Relaxed structures from a DFT study of Mo on S's site beside a vacancy of S in the same plane in free-standing monolayer 2H-MoS2

They can include metastable forms and reference structures, such as a clean host or a free molecule. Learned potentials proposed many of the starting structures, and made any amorphous part.

A slab (Mo37S70, net moment 2 μB), relaxed in rev-vdW-DF2:
107
Lattice="19.0201 0 0 -9.5101 16.4719 0 0 0 19" pbc="T T F"
S 0.024 1.791 7.729
S -1.594 4.668 7.752
S 3.232 1.795 7.925
S 15.764 1.776 7.865
S 1.596 4.651 7.909
S -3.202 7.368 7.939
S 14.226 4.582 7.961
S 0.025 7.342 7.977
S -4.77 10.085 8.047
S -1.573 10.098 8.034
S -7.917 15.535 7.982
S -4.715 15.539 8.027
S 7.925 15.534 7.998
S 6.361 1.841 8.073
S 9.518 1.839 8.108
S 12.68 1.84 8.075
S 4.741 4.598 8.083
S 7.912 4.583 8.123
S 11.075 4.576 8.093
S 3.183 7.302 8.107
S 6.327 7.316 8.138
S 9.487 7.317 8.119
S 12.65 7.323 8.058
S 4.756 10.048 8.136
S 1.605 10.058 8.094
S 7.91 10.053 8.126
S 11.077 10.062 8.09
S -6.344 12.808 8.055
S -3.154 12.818 8.059
S 0.023 12.818 8.089
S 3.18 12.798 8.116
S 6.339 12.795 8.104
S 9.499 12.794 8.071
S 4.747 15.535 8.068
S -1.558 15.563 8.084
S 1.598 15.559 8.101
Mo -1.531 2.797 9.2
Mo 1.517 2.749 9.34
Mo -0.085 5.432 9.433
Mo -3.136 5.494 9.412
Mo 0.005 0.093 9.483
Mo -1.595 8.216 9.539
Mo -6.346 16.463 9.539
Mo 6.341 0 9.628
Mo 12.71 0.014 9.647
Mo 15.896 0.028 9.554
Mo 4.721 2.742 9.596
Mo 14.35 2.775 9.552
Mo 3.106 5.442 9.631
Mo 12.703 5.488 9.614
Mo -4.751 8.232 9.587
Mo 1.564 8.198 9.634
Mo -6.342 10.987 9.634
Mo -3.169 10.979 9.614
Mo 0.001 10.972 9.64
Mo -7.935 13.746 9.605
Mo -4.753 13.728 9.616
Mo -1.578 13.727 9.645
Mo 7.94 13.751 9.631
Mo 9.524 0.005 9.667
Mo 7.921 2.744 9.673
Mo 11.118 2.754 9.664
Mo 6.313 5.48 9.691
Mo 9.51 5.489 9.685
Mo 4.737 8.215 9.705
Mo 7.916 8.23 9.702
Mo 11.093 8.234 9.659
Mo 3.167 10.969 9.688
Mo 6.34 10.982 9.696
Mo 9.508 10.985 9.667
Mo 1.597 13.729 9.672
Mo 4.771 13.734 9.668
S 3.006 1.834 11.045
S 16.167 1.952 11.05
S 1.222 4.366 11.127
S 14.421 4.589 11.095
S -3.127 7.231 11.081
S -0.086 7.189 11.092
S -7.968 15.657 11.109
S 7.997 15.68 11.132
S 6.287 1.826 11.198
S 9.526 1.835 11.235
S 12.785 1.872 11.179
Mo -0.262 2.38 11.225
S 4.679 4.528 11.21
S 11.143 4.583 11.225
S 3.105 7.255 11.226
S 12.719 7.312 11.187
S -4.742 10.047 11.179
S -1.596 10.014 11.162
S 1.555 10.024 11.221
S 11.11 10.073 11.222
S -6.349 12.838 11.185
S -3.177 12.803 11.192
S -0.004 12.799 11.218
S 3.181 12.819 11.243
S 6.369 12.849 11.234
S 9.523 12.851 11.204
S -4.789 15.573 11.16
S -1.593 15.558 11.213
S 1.615 15.574 11.229
S 4.828 15.612 11.185
S 7.915 4.564 11.251
S 6.323 7.302 11.271
S 9.525 7.319 11.252
S 4.745 10.059 11.265
S 7.934 10.075 11.258

A slab (Mo82S160, net moment 2 μB), relaxed in r2SCAN+rVV10:
242
Lattice="28.5506 0 0 -14.2753 24.7256 0 0 0 19" pbc="T T F"
S 0.022 1.792 7.694
S -1.596 4.669 7.717
S 25.296 1.778 7.838
S 3.234 1.794 7.9
S 23.754 4.581 7.934
S 1.596 4.659 7.877
S -3.204 7.381 7.91
S 0.023 7.354 7.948
S 22.176 7.331 8.043
S -4.776 10.103 8.046
S -1.58 10.116 8.027
S -12.677 23.781 7.956
S -9.476 23.782 8.022
S 12.685 23.785 7.969
S 6.363 1.84 8.072
S 9.524 1.84 8.143
S 19.036 1.833 8.141
S 22.204 1.838 8.068
S 4.745 4.603 8.073
S 7.922 4.59 8.147
S 20.603 4.575 8.089
S 3.187 7.312 8.096
S 19.013 7.323 8.123
S 1.604 10.073 8.094
S 20.6 10.08 8.103
S -6.354 12.834 8.105
S -3.171 12.846 8.089
S 0.015 12.837 8.111
S 19.021 12.822 8.134
S -7.934 15.57 8.125
S -4.754 15.579 8.121
S -1.574 15.581 8.132
S 17.439 15.562 8.138
S -9.516 18.307 8.112
S -6.335 18.314 8.122
S -3.158 18.322 8.14
S 12.679 18.302 8.133
S 15.856 18.301 8.114
S -11.099 21.044 8.062
S -7.911 21.049 8.092
S 14.269 21.04 8.06
S -4.74 21.063 8.129
S 7.93 21.056 8.141
S 11.099 21.05 8.097
S -6.319 23.808 8.102
S 6.345 23.81 8.132
S 9.503 23.791 8.059
S 12.694 1.838 8.173
S 15.865 1.835 8.172
S 11.097 4.585 8.178
S 14.27 4.58 8.18
S 17.44 4.577 8.155
S 6.338 7.327 8.158
S 9.506 7.327 8.186
S 12.677 7.325 8.189
S 15.847 7.323 8.17
S 4.762 10.06 8.162
S 7.924 10.066 8.192
S 11.091 10.068 8.196
S 14.26 10.068 8.182
S 17.43 10.071 8.15
S 3.183 12.816 8.157
S 6.345 12.81 8.188
S 9.509 12.811 8.195
S 12.676 12.812 8.185
S 15.847 12.815 8.162
S 1.6 15.573 8.158
S 4.766 15.563 8.181
S 7.929 15.559 8.187
S 11.094 15.558 8.176
S 14.264 15.558 8.156
S 0.015 18.322 8.16
S 3.184 18.317 8.176
S 6.348 18.311 8.177
S 9.513 18.307 8.16
S -1.57 21.068 8.158
S 1.599 21.067 8.172
S 4.766 21.063 8.168
S -3.156 23.815 8.15
S 0.011 23.816 8.171
S 3.18 23.813 8.167
Mo -1.527 2.8 9.153
Mo 1.511 2.756 9.293
Mo 0.003 0.09 9.436
Mo -0.086 5.436 9.385
Mo -3.135 5.501 9.366
Mo 25.432 0.031 9.52
Mo 23.886 2.778 9.52
Mo -1.597 8.221 9.505
Mo -11.116 24.717 9.507
Mo 6.332 0 9.618
Mo 22.246 0.021 9.639
Mo 4.711 2.743 9.57
Mo 3.099 5.446 9.6
Mo 22.241 5.492 9.584
Mo -4.751 8.235 9.558
Mo 1.559 8.199 9.606
Mo 20.628 8.238 9.645
Mo -6.342 10.986 9.641
Mo -3.173 10.983 9.607
Mo -0.006 10.973 9.631
Mo -12.7 22.001 9.58
Mo -9.52 21.981 9.613
Mo 12.709 22.009 9.6
Mo 9.511 0.001 9.688
Mo 12.692 0.003 9.721
Mo 15.874 0.005 9.727
Mo 19.059 0.011 9.704
Mo 7.906 2.743 9.678
Mo 11.094 2.747 9.721
Mo 14.28 2.749 9.732
Mo 17.467 2.751 9.713
Mo 20.658 2.759 9.657
Mo 6.303 5.479 9.688
Mo 9.496 5.488 9.728
Mo 12.682 5.492 9.74
Mo 15.867 5.494 9.726
Mo 19.053 5.494 9.681
Mo 4.728 8.213 9.702
Mo 7.909 8.228 9.739
Mo 11.091 8.235 9.749
Mo 14.272 8.238 9.738
Mo 17.451 8.239 9.705
Mo 3.156 10.966 9.696
Mo 6.329 10.972 9.739
Mo 12.683 10.985 9.745
Mo 15.859 10.987 9.722
Mo 19.035 10.987 9.685
Mo -7.931 13.736 9.678
Mo -4.758 13.735 9.661
Mo -1.586 13.731 9.666
Mo 1.584 13.727 9.698
Mo 4.753 13.726 9.733
Mo 7.925 13.73 9.748
Mo 11.098 13.735 9.743
Mo 14.272 13.737 9.725
Mo 17.446 13.737 9.701
Mo -9.519 16.487 9.681
Mo -6.344 16.484 9.679
Mo -3.17 16.483 9.687
Mo 0.004 16.482 9.706
Mo 3.176 16.482 9.728
Mo 6.347 16.483 9.739
Mo 9.519 16.488 9.732
Mo 12.689 16.489 9.713
Mo 15.859 16.489 9.693
Mo -11.107 19.241 9.652
Mo -7.932 19.233 9.665
Mo -4.756 19.232 9.686
Mo -1.581 19.233 9.709
Mo 1.594 19.234 9.726
Mo 4.769 19.237 9.73
Mo 7.942 19.241 9.717
Mo 11.113 19.247 9.688
Mo 14.276 19.243 9.659
Mo -6.346 21.98 9.663
Mo -3.17 21.981 9.702
Mo 0.008 21.982 9.724
Mo 3.187 21.986 9.726
Mo 6.366 21.992 9.704
Mo 9.541 21.999 9.657
Mo 9.506 10.981 9.753
S 2.987 1.836 10.996
S 25.708 1.957 10.996
S 23.965 4.593 11.045
S -3.124 7.229 11.032
S -0.094 7.183 11.041
S 1.222 4.374 11.067
S -1.601 10.004 11.132
S -9.571 23.835 11.132
S -12.741 23.918 11.062
S 12.769 23.941 11.082
S 6.26 1.825 11.175
S 19.091 1.851 11.246
S 22.336 1.882 11.15
Mo -0.251 2.372 11.182
S 4.656 4.524 11.176
S 20.698 4.592 11.199
S 3.085 7.246 11.193
S 19.071 7.325 11.233
S 22.26 7.31 11.15
S -4.737 10.033 11.157
S 1.537 10.008 11.199
S 20.646 10.06 11.212
S -6.335 12.804 11.215
S -3.173 12.788 11.199
S -0.018 12.783 11.219
S 19.045 12.818 11.244
S -1.593 15.549 11.241
S -7.93 15.569 11.235
S -4.76 15.557 11.231
S 17.452 15.579 11.247
S -9.525 18.335 11.221
S -6.353 18.319 11.232
S -3.179 18.311 11.249
S 12.705 18.347 11.243
S 15.864 18.345 11.224
S -11.126 21.109 11.169
S -7.954 21.079 11.202
S -4.775 21.067 11.239
S 7.973 21.098 11.248
S 11.148 21.121 11.205
S 14.288 21.118 11.171
S -6.382 23.816 11.211
S 6.406 23.845 11.237
S 9.609 23.88 11.155
S 9.48 1.825 11.251
S 12.683 1.831 11.28
S 15.883 1.839 11.28
S 7.879 4.556 11.252
S 11.083 4.57 11.285
S 14.282 4.578 11.288
S 17.483 4.585 11.263
S 6.295 7.289 11.268
S 9.493 7.309 11.295
S 12.686 7.32 11.298
S 15.878 7.326 11.279
S 4.717 10.038 11.269
S 7.908 10.056 11.301
S 11.097 10.067 11.306
S 14.282 10.072 11.291
S 17.466 10.071 11.26
S 3.148 12.792 11.264
S 6.329 12.807 11.296
S 9.512 12.819 11.304
S 12.693 12.825 11.294
S 15.871 12.825 11.272
S 1.577 15.553 11.266
S 4.754 15.562 11.289
S 7.934 15.573 11.296
S 11.111 15.581 11.286
S 14.283 15.584 11.266
S -0.002 18.31 11.269
S 3.178 18.317 11.284
S 6.36 18.328 11.285
S 9.539 18.342 11.268
S -1.591 21.063 11.267
S 1.596 21.068 11.28
S 4.786 21.081 11.275
S -3.188 23.811 11.259
S 0.005 23.814 11.279
S 3.202 23.824 11.274

A slab (Mo37S70, charge -1, net moment 1 μB), relaxed in rev-vdW-DF2:
107
Lattice="19.0201 0 0 -9.5101 16.4719 0 0 0 19" pbc="T T F"
S 0.047 1.773 7.724
S -1.598 4.667 7.747
S 3.241 1.788 7.933
S 15.748 1.775 7.856
S 1.564 4.641 7.934
S -3.204 7.386 7.937
S 14.233 4.585 7.97
S 0.02 7.352 7.977
S -1.575 10.114 8.032
S -7.91 15.53 7.991
S -4.711 15.539 8.034
S 7.925 15.523 7.987
S 6.365 1.839 8.081
S 9.521 1.84 8.116
S 12.681 1.843 8.078
S 4.736 4.594 8.086
S 7.912 4.582 8.132
S 11.077 4.576 8.1
S 3.174 7.3 8.111
S 6.324 7.313 8.145
S 9.487 7.315 8.13
S 12.651 7.324 8.067
S 4.751 10.044 8.141
S 7.91 10.049 8.134
S -4.771 10.091 8.054
S 1.6 10.057 8.1
S 11.079 10.061 8.1
S -6.342 12.809 8.065
S -3.154 12.825 8.067
S 0.022 12.824 8.093
S 3.175 12.796 8.118
S 6.335 12.788 8.105
S 9.503 12.79 8.077
S 4.74 15.532 8.062
S -1.557 15.565 8.091
S 1.596 15.562 8.105
Mo -1.512 2.777 9.184
Mo 1.522 2.723 9.356
Mo -3.114 5.523 9.403
Mo 15.897 0.016 9.543
Mo -0.002 0.081 9.479
Mo -0.14 5.472 9.451
Mo -1.599 8.237 9.538
Mo -6.336 16.463 9.548
Mo 6.344 0 9.637
Mo 12.71 0.014 9.647
Mo 4.725 2.739 9.602
Mo 14.353 2.779 9.551
Mo 3.098 5.439 9.625
Mo 12.706 5.488 9.617
Mo -4.749 8.238 9.591
Mo 1.557 8.197 9.639
Mo -6.341 10.988 9.644
Mo -3.169 10.987 9.619
Mo -0.001 10.979 9.644
Mo -7.933 13.745 9.613
Mo -4.751 13.731 9.625
Mo 7.938 13.746 9.627
Mo 9.525 0.006 9.675
Mo 7.923 2.743 9.682
Mo 11.12 2.754 9.67
Mo 6.308 5.476 9.697
Mo 9.511 5.486 9.694
Mo 4.73 8.212 9.708
Mo 7.913 8.227 9.71
Mo 11.095 8.233 9.668
Mo 3.163 10.968 9.691
Mo 6.336 10.978 9.699
Mo 9.507 10.983 9.675
Mo -1.576 13.731 9.652
Mo 1.596 13.732 9.675
Mo 4.767 13.732 9.666
S 16.181 1.94 11.034
S 3.018 1.831 11.056
S 1.191 4.373 11.125
S 14.446 4.6 11.092
S -3.115 7.239 11.091
S -0.109 7.209 11.115
S -7.972 15.663 11.111
S 7.994 15.677 11.124
S 6.29 1.826 11.206
S 9.53 1.836 11.242
S 12.794 1.873 11.179
Mo -0.294 2.417 11.203
S 4.669 4.526 11.214
S 11.15 4.581 11.233
S 3.096 7.246 11.227
S 12.724 7.31 11.193
S -4.739 10.049 11.187
S -1.597 10.025 11.165
S 1.55 10.023 11.224
S 11.11 10.073 11.231
S -6.349 12.841 11.195
S -3.175 12.807 11.2
S -0.002 12.804 11.224
S 3.18 12.819 11.245
S 6.366 12.849 11.232
S 9.518 12.852 11.209
S -4.785 15.573 11.172
S -1.59 15.56 11.222
S 1.619 15.575 11.233
S 4.831 15.611 11.18
S 7.913 4.564 11.258
S 6.316 7.299 11.276
S 9.525 7.318 11.26
S 4.739 10.056 11.268
S 7.93 10.074 11.263

A slab (Mo82S160, charge -1, net moment 1 μB), relaxed in r2SCAN+rVV10:
242
Lattice="28.5506 0 0 -14.2753 24.7256 0 0 0 19" pbc="T T F"
S 0.054 1.768 7.683
S -1.601 4.668 7.709
S 25.278 1.777 7.825
S 3.246 1.784 7.905
S 1.557 4.649 7.903
S 23.767 4.59 7.944
S -3.21 7.397 7.908
S 0.017 7.364 7.947
S 12.688 23.772 7.95
S -1.583 10.137 8.022
S -12.665 23.771 7.959
S -9.466 23.777 8.031
S 9.496 23.787 8.048
S 6.369 1.834 8.083
S 22.206 1.844 8.068
S 4.737 4.598 8.077
S 20.607 4.577 8.098
S 3.175 7.307 8.1
S 19.015 7.322 8.139
S 22.178 7.334 8.054
S -4.779 10.11 8.053
S 1.599 10.074 8.099
S 20.601 10.081 8.116
S -6.355 12.839 8.116
S 0.014 12.847 8.114
S 19.022 12.821 8.148
S -3.173 12.858 8.094
S -7.933 15.572 8.138
S -4.755 15.585 8.131
S -1.575 15.59 8.139
S 17.441 15.56 8.15
S -9.511 18.306 8.124
S -6.332 18.316 8.135
S 12.681 18.297 8.135
S 15.86 18.298 8.121
S -11.091 21.04 8.069
S -7.905 21.048 8.105
S 11.096 21.043 8.09
S 14.276 21.034 8.058
S -4.736 21.064 8.143
S 7.924 21.053 8.139
S -6.313 23.806 8.116
S 6.342 23.812 8.133
S 9.527 1.839 8.157
S 12.695 1.838 8.188
S 15.866 1.836 8.186
S 19.037 1.835 8.15
S 7.918 4.587 8.159
S 11.096 4.583 8.193
S 14.271 4.58 8.196
S 17.443 4.577 8.17
S 6.331 7.322 8.167
S 9.503 7.324 8.199
S 12.676 7.322 8.205
S 15.848 7.321 8.186
S 4.755 10.056 8.168
S 7.919 10.061 8.202
S 11.089 10.064 8.209
S 14.26 10.065 8.197
S 17.431 10.069 8.166
S 3.18 12.817 8.163
S 6.341 12.807 8.195
S 9.506 12.807 8.204
S 12.676 12.808 8.196
S 15.848 12.812 8.176
S 1.599 15.578 8.164
S 4.763 15.563 8.187
S 7.926 15.556 8.193
S 11.093 15.553 8.183
S 14.265 15.554 8.166
S -3.158 18.327 8.151
S 0.014 18.327 8.169
S 3.181 18.319 8.182
S 6.345 18.309 8.179
S 9.51 18.303 8.161
S -1.569 21.071 8.17
S 1.598 21.07 8.182
S 4.762 21.064 8.172
S -3.153 23.816 8.165
S 0.012 23.817 8.184
S 3.179 23.816 8.176
Mo -1.502 2.773 9.129
Mo 1.519 2.724 9.306
Mo 0.002 0.072 9.426
Mo -3.101 5.536 9.361
Mo -0.157 5.484 9.406
Mo 25.434 0.019 9.502
Mo 23.89 2.784 9.515
Mo -1.603 8.245 9.5
Mo -11.105 24.713 9.513
Mo 22.246 0.021 9.635
Mo 4.714 2.737 9.577
Mo 3.086 5.441 9.594
Mo 22.247 5.494 9.588
Mo -4.748 8.243 9.563
Mo 1.548 8.2 9.61
Mo -3.175 10.996 9.61
Mo -0.01 10.984 9.632
Mo -12.695 21.996 9.582
Mo -9.515 21.979 9.624
Mo 9.538 21.996 9.649
Mo 12.708 22.003 9.589
Mo -7.938 24.721 9.63
Mo 9.515 0 9.702
Mo 12.694 0.003 9.736
Mo 15.876 0.006 9.739
Mo 19.06 0.011 9.711
Mo 7.907 2.74 9.69
Mo 11.095 2.745 9.736
Mo 14.281 2.748 9.747
Mo 17.469 2.751 9.726
Mo 20.662 2.759 9.664
Mo 6.294 5.475 9.695
Mo 9.492 5.486 9.74
Mo 15.869 5.492 9.741
Mo 19.059 5.493 9.695
Mo 4.718 8.209 9.707
Mo 7.902 8.224 9.748
Mo 17.453 8.237 9.721
Mo 20.631 8.239 9.658
Mo -6.341 10.991 9.651
Mo 3.151 10.967 9.7
Mo 6.323 10.969 9.746
Mo 15.859 10.985 9.736
Mo 19.037 10.987 9.699
Mo -7.93 13.739 9.69
Mo -4.758 13.742 9.67
Mo -1.586 13.74 9.671
Mo 1.582 13.733 9.703
Mo 4.75 13.726 9.739
Mo 14.271 13.735 9.736
Mo 17.446 13.736 9.714
Mo -9.518 16.487 9.693
Mo -6.343 16.488 9.691
Mo -3.169 16.489 9.697
Mo 0.004 16.487 9.714
Mo 3.175 16.484 9.734
Mo 6.345 16.483 9.743
Mo 9.516 16.486 9.736
Mo 12.688 16.487 9.718
Mo 15.86 16.487 9.702
Mo -11.104 19.239 9.661
Mo -7.928 19.233 9.677
Mo -4.754 19.234 9.699
Mo -1.58 19.236 9.72
Mo 1.595 19.236 9.734
Mo 4.768 19.238 9.735
Mo 7.94 19.24 9.717
Mo 11.111 19.244 9.686
Mo 14.277 19.24 9.661
Mo -6.342 21.979 9.677
Mo -3.167 21.981 9.716
Mo 0.01 21.984 9.736
Mo 3.187 21.987 9.734
Mo 6.364 21.992 9.705
Mo 12.682 5.49 9.755
Mo 11.088 8.232 9.762
Mo 14.271 8.236 9.753
Mo 9.501 10.978 9.763
Mo 12.681 10.983 9.758
Mo 7.921 13.728 9.755
Mo 11.096 13.732 9.751
S 2.997 1.83 11.006
S 25.72 1.944 10.971
S 23.995 4.607 11.039
S -3.108 7.243 11.044
S 22.348 1.884 11.148
Mo -0.284 2.405 11.148
S 1.181 4.378 11.065
S -0.123 7.21 11.067
S -1.603 10.019 11.132
S -9.568 23.832 11.143
S -12.745 23.919 11.059
S 9.615 23.879 11.143
S 12.768 23.935 11.066
S 6.261 1.823 11.185
S 4.641 4.52 11.181
S 20.71 4.589 11.209
S 3.072 7.237 11.194
S 19.077 7.324 11.247
S 22.269 7.309 11.158
S -4.732 10.038 11.164
S 1.53 10.01 11.201
S 20.65 10.061 11.225
S -6.332 12.808 11.226
S -3.172 12.795 11.205
S -0.019 12.789 11.224
S -7.928 15.571 11.247
S -4.758 15.561 11.242
S -1.591 15.554 11.249
S -9.525 18.335 11.232
S -6.351 18.321 11.245
S 12.703 18.349 11.244
S 15.862 18.346 11.23
S -11.126 21.108 11.177
S -7.952 21.078 11.215
S 7.974 21.099 11.245
S 11.147 21.122 11.197
S 14.284 21.119 11.168
S -6.379 23.815 11.225
S 6.411 23.846 11.238
S 9.48 1.824 11.265
S 12.684 1.83 11.295
S 15.886 1.838 11.293
S 19.098 1.85 11.255
S 7.871 4.554 11.263
S 11.08 4.569 11.299
S 14.283 4.577 11.304
S 17.489 4.583 11.276
S 6.284 7.285 11.275
S 9.486 7.307 11.307
S 12.684 7.319 11.313
S 15.88 7.324 11.294
S 4.707 10.034 11.274
S 7.901 10.053 11.309
S 11.092 10.065 11.317
S 14.281 10.071 11.305
S 17.468 10.071 11.274
S 3.144 12.793 11.269
S 6.324 12.805 11.302
S 9.508 12.817 11.312
S 12.69 12.824 11.304
S 15.87 12.825 11.284
S 19.047 12.819 11.257
S 1.577 15.556 11.273
S 4.752 15.562 11.294
S 7.932 15.573 11.3
S 11.108 15.582 11.291
S 14.281 15.584 11.274
S 17.451 15.58 11.258
S -3.176 18.313 11.261
S 0 18.313 11.278
S 3.179 18.319 11.29
S 6.36 18.329 11.287
S 9.538 18.343 11.268
S -4.772 21.067 11.253
S -1.588 21.064 11.279
S 1.599 21.069 11.29
S 4.788 21.082 11.28
S -3.185 23.811 11.274
S 0.009 23.814 11.293
S 3.206 23.824 11.283

A slab (Mo37S70, charge -2, net moment 2 μB), relaxed in rev-vdW-DF2:
107
Lattice="19.0201 0 0 -9.5101 16.4719 0 0 0 19" pbc="T T F"
S 0.053 1.775 7.728
S 15.727 1.762 7.838
S -1.585 4.661 7.751
S 3.255 1.781 7.916
S 1.574 4.639 7.926
S -3.194 7.383 7.941
S 14.237 4.581 7.961
S 0.023 7.351 7.986
S -1.572 10.109 8.04
S -7.909 15.531 7.986
S -4.708 15.534 8.031
S 7.921 15.519 7.981
S 6.37 1.834 8.072
S 9.517 1.833 8.108
S 12.663 1.83 8.062
S 4.739 4.598 8.079
S 7.914 4.582 8.125
S 11.079 4.574 8.093
S 3.175 7.311 8.109
S 6.326 7.318 8.145
S 9.492 7.317 8.129
S 12.658 7.325 8.066
S 4.751 10.049 8.145
S -4.766 10.088 8.059
S 1.598 10.058 8.106
S 7.912 10.053 8.138
S 11.082 10.063 8.105
S -6.34 12.808 8.068
S -3.153 12.82 8.071
S 0.018 12.819 8.097
S 3.172 12.794 8.12
S 6.335 12.79 8.108
S 9.503 12.793 8.082
S 4.731 15.524 8.055
S -1.558 15.558 8.088
S 1.589 15.551 8.1
Mo -1.537 2.759 9.178
Mo 1.564 2.724 9.351
Mo -3.108 5.514 9.401
Mo 15.885 0.018 9.534
Mo -0.007 0.081 9.469
Mo 14.325 2.757 9.535
Mo -0.127 5.47 9.454
Mo -1.593 8.234 9.547
Mo -6.33 16.465 9.541
Mo 12.698 0.009 9.639
Mo 4.73 2.734 9.589
Mo 3.1 5.454 9.618
Mo 12.709 5.484 9.608
Mo -4.743 8.234 9.593
Mo 1.56 8.201 9.645
Mo -6.337 10.988 9.648
Mo -3.166 10.985 9.625
Mo -7.931 13.747 9.612
Mo -4.748 13.73 9.627
Mo 7.936 13.751 9.628
Mo -3.164 16.469 9.632
Mo 9.522 0.001 9.67
Mo 7.925 2.74 9.674
Mo 11.115 2.747 9.661
Mo 6.312 5.476 9.689
Mo 9.514 5.484 9.688
Mo 4.731 8.215 9.709
Mo 7.917 8.228 9.71
Mo 11.101 8.232 9.668
Mo -0.002 10.979 9.651
Mo 3.162 10.97 9.697
Mo 6.337 10.981 9.703
Mo 9.51 10.986 9.679
Mo -1.577 13.728 9.655
Mo 1.592 13.728 9.677
Mo 4.762 13.731 9.666
S 16.16 1.945 11.012
S 3.033 1.832 11.054
S 1.214 4.345 11.102
S 14.442 4.579 11.082
S -3.11 7.225 11.095
S -0.102 7.201 11.124
S -7.974 15.675 11.103
S 7.99 15.696 11.12
S 6.292 1.826 11.198
S 9.528 1.833 11.236
S 12.781 1.863 11.175
Mo -0.322 2.423 11.202
S 4.67 4.527 11.202
S 11.153 4.576 11.223
S 3.097 7.248 11.23
S 12.73 7.301 11.19
S -4.736 10.045 11.191
S -1.596 10.022 11.173
S 1.551 10.025 11.231
S 11.113 10.071 11.232
S -6.348 12.844 11.197
S -3.176 12.807 11.204
S -0.005 12.804 11.23
S 3.178 12.821 11.248
S 6.365 12.855 11.234
S 9.519 12.859 11.21
S -4.785 15.575 11.168
S -1.592 15.56 11.221
S 1.613 15.573 11.231
S 4.824 15.615 11.174
S 7.914 4.561 11.25
S 6.319 7.296 11.272
S 9.529 7.314 11.257
S 4.74 10.057 11.272
S 7.932 10.075 11.266
